Relaxed crystal structures

NiAsSe3 (C2/m), relaxed in r2SCAN+rVV10:
{"group": "C2/m", "cell": {"a": 6.255, "b": 10.835, "c": 6.913, "beta": 107.46}, "sites": [["Ni", "4g", 0, 0.1676, 0], ["As", "4i", 0.4382, 0, 0.8173], ["Se", "4i", 0.2122, 0, 0.242], ["Se", "8j", 0.2347, 0.1843, 0.7596]]}

NiAsS3 (C2/m), relaxed in r2SCAN+rVV10:
{"group": "C2/m", "cell": {"a": 5.945, "b": 10.29, "c": 6.644, "beta": 107.83}, "sites": [["Ni", "4g", 0, 0.1672, 0], ["As", "4i", 0.4337, 0, 0.8126], ["S", "4i", 0.2232, 0, 0.2436], ["S", "8j", 0.2351, 0.1812, 0.7591]]}

NiPTe3 (C2/m), relaxed in r2SCAN+rVV10:
{"group": "C2/m", "cell": {"a": 6.639, "b": 11.502, "c": 7.253, "beta": 106.81}, "sites": [["Ni", "4g", 0, 0.1674, 0], ["P", "4i", 0.4492, 0, 0.8404], ["Te", "4i", 0.2138, 0, 0.2396], ["Te", "8j", 0.2426, 0.1809, 0.7621]]}

NiSbS3 (C2/m), relaxed in r2SCAN+rVV10:
{"group": "C2/m", "cell": {"a": 6.225, "b": 10.796, "c": 6.369, "beta": 111.07}, "sites": [["Ni", "4g", 0, 0.1708, 0], ["Sb", "4i", 0.4034, 0, 0.7668], ["S", "4i", 0.2157, 0, 0.2569], ["S", "8j", 0.2129, 0.1937, 0.7566]]}

NiSbS3 (C2/m), relaxed in r2SCAN:
{"group": "C2/m", "cell": {"a": 6.229, "b": 10.809, "c": 6.542, "beta": 110.56}, "sites": [["Ni", "4g", 0, 0.1701, 0], ["Sb", "4i", 0.4087, 0, 0.7752], ["S", "4i", 0.2143, 0, 0.2515], ["S", "8j", 0.2154, 0.1927, 0.7607]]}
